Relaxed structures from a DFT study of OC(O)CC(O)CO adsorbed on Cu(111)

They can include metastable forms and reference structures, such as a clean host or a free molecule. Learned potentials proposed many of the starting structures, and made any amorphous part.

A slab (C4Cu64O4), relaxed in rev-vdW-DF2 with the first 32 atoms held:
72
Lattice="10.2041 0 0 -5.102 8.837 0 0 0 22.5" pbc="T T F"
Cu 1.276 0.736 6
Cu 3.826 0.736 6
Cu 6.378 0.736 6
Cu 8.929 0.736 6
Cu 0 2.946 6
Cu 2.551 2.946 6
Cu 5.102 2.946 6
Cu 7.653 2.946 6
Cu -1.276 5.155 6
Cu 1.275 5.155 6
Cu 3.826 5.155 6
Cu 6.378 5.155 6
Cu -2.551 7.364 6
Cu 0 7.364 6
Cu 2.551 7.364 6
Cu 5.102 7.364 6
Cu 0 0 8.083
Cu 2.551 0 8.083
Cu 5.102 0 8.083
Cu 7.653 0 8.083
Cu -1.276 2.209 8.083
Cu 1.275 2.209 8.083
Cu 3.826 2.209 8.083
Cu 6.378 2.209 8.083
Cu -2.551 4.418 8.083
Cu 0 4.418 8.083
Cu 2.551 4.418 8.083
Cu 5.102 4.418 8.083
Cu -3.827 6.628 8.083
Cu -1.276 6.628 8.083
Cu 1.276 6.628 8.083
Cu 3.826 6.628 8.083
Cu -0.036 1.492 10.133
Cu 2.526 1.495 10.144
Cu 5.082 1.49 10.134
Cu 1.245 3.701 10.141
Cu 3.805 3.703 10.142
Cu 2.522 5.904 10.138
Cu 1.248 8.108 10.129
Cu 3.798 8.109 10.131
Cu 7.623 1.501 10.157
Cu -1.326 3.702 10.177
Cu 6.369 3.698 10.179
Cu -2.581 5.933 10.17
Cu -0.052 5.896 10.165
Cu 5.101 5.893 10.162
Cu -3.842 8.114 10.167
Cu -1.314 8.115 10.169
Cu 6.321 0.712 12.18
Cu 8.915 0.711 12.178
Cu 1.228 0.808 12.185
Cu 3.806 0.807 12.19
Cu -0.018 2.968 12.179
Cu 2.517 2.988 12.209
Cu 5.05 2.963 12.181
Cu 1.24 5.176 12.198
Cu 3.794 5.177 12.196
Cu -0.012 7.394 12.184
Cu 2.515 7.37 12.201
Cu 5.046 7.39 12.183
Cu 7.622 2.834 12.291
Cu -1.317 5.202 12.252
Cu 6.345 5.19 12.258
Cu -2.586 7.511 12.29
C -2.581 5.194 13.833
O 7.615 2.841 14.343
O -2.589 7.529 14.416
C 7.616 4.06 14.665
C -2.588 6.329 14.723
C -2.595 4.549 16.114
O -2.594 5.97 16.055
O 7.606 3.954 17.144

A slab (C4Cu64O4), relaxed in rev-vdW-DF2 with the first 32 atoms held:
72
Lattice="10.2041 0 0 -5.102 8.837 0 0 0 22.5" pbc="T T F"
Cu 1.276 0.736 6
Cu 3.826 0.736 6
Cu 6.378 0.736 6
Cu 8.929 0.736 6
Cu 0 2.946 6
Cu 2.551 2.946 6
Cu 5.102 2.946 6
Cu 7.653 2.946 6
Cu -1.276 5.155 6
Cu 1.275 5.155 6
Cu 3.826 5.155 6
Cu 6.378 5.155 6
Cu -2.551 7.364 6
Cu 0 7.364 6
Cu 2.551 7.364 6
Cu 5.102 7.364 6
Cu 0 0 8.083
Cu 2.551 0 8.083
Cu 5.102 0 8.083
Cu 7.653 0 8.083
Cu -1.276 2.209 8.083
Cu 1.275 2.209 8.083
Cu 3.826 2.209 8.083
Cu 6.378 2.209 8.083
Cu -2.551 4.418 8.083
Cu 0 4.418 8.083
Cu 2.551 4.418 8.083
Cu 5.102 4.418 8.083
Cu -3.827 6.628 8.083
Cu -1.276 6.628 8.083
Cu 1.276 6.628 8.083
Cu 3.826 6.628 8.083
Cu -0.001 1.505 10.087
Cu 2.542 1.501 10.12
Cu 7.615 1.486 10.141
Cu -2.585 5.886 10.149
Cu -0.032 5.881 10.137
Cu -1.315 8.106 10.133
Cu 5.093 1.488 10.152
Cu -1.303 3.654 10.226
Cu 1.256 3.686 10.159
Cu 3.81 3.708 10.156
Cu 6.374 3.698 10.18
Cu 2.524 5.913 10.167
Cu 5.08 5.941 10.206
Cu -3.875 8.11 10.175
Cu 1.249 8.111 10.16
Cu 3.798 8.091 10.166
Cu 8.97 0.826 12.021
Cu 1.329 0.73 12.117
Cu 3.801 0.732 12.161
Cu 6.254 0.745 12.225
Cu 2.589 3.001 12.225
Cu 5.074 2.974 12.22
Cu -1.341 5.153 12.219
Cu 1.225 5.163 12.184
Cu 3.81 5.194 12.223
Cu 6.323 5.202 12.238
Cu -2.597 7.349 12.202
Cu -0.108 7.324 12.164
Cu 2.454 7.306 12.233
Cu -0.013 3.009 12.283
Cu 7.589 2.932 12.424
Cu 5.025 7.468 12.563
O 1.065 1.927 13.725
O 2.101 8.604 13.788
C 9.601 0.179 13.902
C 8.258 0.509 14.074
C 7.903 1.993 14.301
C 0.396 1.083 14.574
O 7.966 2.692 15.256
O 0.603 1.067 15.764

A slab (C4Cu64O4), relaxed in rev-vdW-DF2 with the first 32 atoms held:
72
Lattice="10.2041 0 0 -5.102 8.837 0 0 0 22.5" pbc="T T F"
Cu 1.276 0.736 6
Cu 3.826 0.736 6
Cu 6.378 0.736 6
Cu 8.929 0.736 6
Cu 0 2.946 6
Cu 2.551 2.946 6
Cu 5.102 2.946 6
Cu 7.653 2.946 6
Cu -1.276 5.155 6
Cu 1.275 5.155 6
Cu 3.826 5.155 6
Cu 6.378 5.155 6
Cu -2.551 7.364 6
Cu 0 7.364 6
Cu 2.551 7.364 6
Cu 5.102 7.364 6
Cu 0 0 8.083
Cu 2.551 0 8.083
Cu 5.102 0 8.083
Cu 7.653 0 8.083
Cu -1.276 2.209 8.083
Cu 1.275 2.209 8.083
Cu 3.826 2.209 8.083
Cu 6.378 2.209 8.083
Cu -2.551 4.418 8.083
Cu 0 4.418 8.083
Cu 2.551 4.418 8.083
Cu 5.102 4.418 8.083
Cu -3.827 6.628 8.083
Cu -1.276 6.628 8.083
Cu 1.276 6.628 8.083
Cu 3.826 6.628 8.083
Cu 5.062 1.487 10.139
Cu 1.243 3.698 10.146
Cu 3.786 3.7 10.147
Cu 6.345 3.688 10.134
Cu -2.577 5.912 10.136
Cu -0.021 5.92 10.141
Cu 5.074 5.901 10.122
Cu -1.297 8.127 10.138
Cu -0.023 1.494 10.181
Cu 2.484 1.469 10.189
Cu 7.644 1.486 10.16
Cu -1.29 3.696 10.157
Cu 2.54 5.923 10.166
Cu -3.859 8.128 10.158
Cu 1.277 8.115 10.178
Cu 3.8 8.135 10.154
Cu 5.133 7.322 12.12
Cu 3.769 0.755 12.214
Cu 6.313 0.789 12.197
Cu 2.515 2.953 12.195
Cu 5.058 2.958 12.206
Cu 7.594 3.001 12.198
Cu 3.797 5.116 12.207
Cu 6.369 5.149 12.176
Cu -1.31 5.204 12.198
Cu 1.249 5.216 12.169
Cu -2.551 7.38 12.185
Cu -0.03 7.407 12.209
Cu 8.86 0.853 12.257
Cu -0.023 3.045 12.265
Cu 2.499 7.428 12.286
Cu 1.192 0.725 12.418
O 3.94 7.152 13.705
C -0.236 0.55 13.897
C 0.458 3.017 14.201
C 4.495 8.085 14.56
C -0.26 1.666 14.812
O 1.012 3.833 14.849
O 4.672 7.818 15.723
O -0.691 1.812 15.927

A slab (C4Cu64O4), relaxed in rev-vdW-DF2 with the first 32 atoms held:
72
Lattice="10.2041 0 0 -5.102 8.837 0 0 0 22.5" pbc="T T F"
Cu 1.276 0.736 6
Cu 3.826 0.736 6
Cu 6.378 0.736 6
Cu 8.929 0.736 6
Cu 0 2.946 6
Cu 2.551 2.946 6
Cu 5.102 2.946 6
Cu 7.653 2.946 6
Cu -1.276 5.155 6
Cu 1.275 5.155 6
Cu 3.826 5.155 6
Cu 6.378 5.155 6
Cu -2.551 7.364 6
Cu 0 7.364 6
Cu 2.551 7.364 6
Cu 5.102 7.364 6
Cu 0 0 8.083
Cu 2.551 0 8.083
Cu 5.102 0 8.083
Cu 7.653 0 8.083
Cu -1.276 2.209 8.083
Cu 1.275 2.209 8.083
Cu 3.826 2.209 8.083
Cu 6.378 2.209 8.083
Cu -2.551 4.418 8.083
Cu 0 4.418 8.083
Cu 2.551 4.418 8.083
Cu 5.102 4.418 8.083
Cu -3.827 6.628 8.083
Cu -1.276 6.628 8.083
Cu 1.276 6.628 8.083
Cu 3.826 6.628 8.083
Cu 1.271 3.687 10.142
Cu 2.518 5.908 10.128
Cu 5.052 5.926 10.098
Cu 1.235 8.135 10.13
Cu 3.79 8.117 10.12
Cu -0.001 1.44 10.166
Cu 2.511 1.458 10.203
Cu 5.071 1.513 10.171
Cu 7.623 1.512 10.162
Cu -1.293 3.684 10.156
Cu 3.828 3.679 10.166
Cu 6.352 3.698 10.17
Cu -2.552 5.896 10.15
Cu -0.029 5.898 10.163
Cu -3.824 8.086 10.19
Cu -1.307 8.114 10.177
Cu 6.225 5.272 12.071
Cu 3.842 0.757 12.221
Cu 6.339 0.77 12.214
Cu 8.856 0.764 12.18
Cu 0.061 2.892 12.155
Cu 2.555 2.926 12.219
Cu 7.656 2.925 12.247
Cu -1.166 5.125 12.224
Cu 1.286 5.146 12.201
Cu 3.732 5.162 12.166
Cu 0.023 7.388 12.208
Cu 2.477 7.382 12.176
Cu 4.953 7.406 12.154
Cu -2.436 7.308 12.318
Cu 1.312 0.686 12.359
Cu 5.109 3.027 12.426
O -2.192 4.232 13.799
C -3.375 6.333 13.797
O -4.669 8.365 13.84
C 6.949 4.958 14.082
C 5.686 4.145 14.313
C 5.947 7.272 14.549
O 4.921 4.022 15.208
O 5.638 7.107 15.711

A slab (C4Cu64O4), relaxed in rev-vdW-DF2 with the first 32 atoms held:
72
Lattice="10.2041 0 0 -5.102 8.837 0 0 0 22.5" pbc="T T F"
Cu 1.276 0.736 6
Cu 3.826 0.736 6
Cu 6.378 0.736 6
Cu 8.929 0.736 6
Cu 0 2.946 6
Cu 2.551 2.946 6
Cu 5.102 2.946 6
Cu 7.653 2.946 6
Cu -1.276 5.155 6
Cu 1.275 5.155 6
Cu 3.826 5.155 6
Cu 6.378 5.155 6
Cu -2.551 7.364 6
Cu 0 7.364 6
Cu 2.551 7.364 6
Cu 5.102 7.364 6
Cu 0 0 8.083
Cu 2.551 0 8.083
Cu 5.102 0 8.083
Cu 7.653 0 8.083
Cu -1.276 2.209 8.083
Cu 1.275 2.209 8.083
Cu 3.826 2.209 8.083
Cu 6.378 2.209 8.083
Cu -2.551 4.418 8.083
Cu 0 4.418 8.083
Cu 2.551 4.418 8.083
Cu 5.102 4.418 8.083
Cu -3.827 6.628 8.083
Cu -1.276 6.628 8.083
Cu 1.276 6.628 8.083
Cu 3.826 6.628 8.083
Cu 2.52 1.499 10.145
Cu 5.082 1.499 10.145
Cu 7.626 1.476 10.123
Cu -1.304 3.676 10.139
Cu -0.028 5.918 10.146
Cu 2.539 5.904 10.14
Cu 3.802 8.111 10.135
Cu -0.034 1.511 10.167
Cu 1.228 3.696 10.167
Cu 3.803 3.714 10.15
Cu 6.361 3.724 10.177
Cu -2.585 5.919 10.16
Cu 5.114 5.903 10.196
Cu -3.842 8.123 10.165
Cu -1.296 8.118 10.164
Cu 1.227 8.096 10.169
Cu 7.57 2.843 12.143
Cu -1.269 5.15 12.098
Cu 6.318 0.72 12.171
Cu 8.906 0.723 12.19
Cu 1.231 0.805 12.203
Cu 3.794 0.843 12.178
Cu 2.536 2.998 12.213
Cu 5.056 3.002 12.201
Cu 1.282 5.191 12.181
Cu 3.821 5.197 12.222
Cu 2.519 7.38 12.205
Cu 5.049 7.409 12.213
Cu -2.631 7.481 12.218
Cu -0.026 7.407 12.303
Cu 0.008 2.966 12.391
Cu 6.39 5.24 12.444
O -1.447 7.396 13.814
C -2.316 5.141 13.852
O 7.46 2.774 14.176
C -2.015 3.804 14.221
C -0.461 3.466 14.341
C -1.602 6.254 14.54
O 0.271 3.553 15.261
O -1.182 6.163 15.677
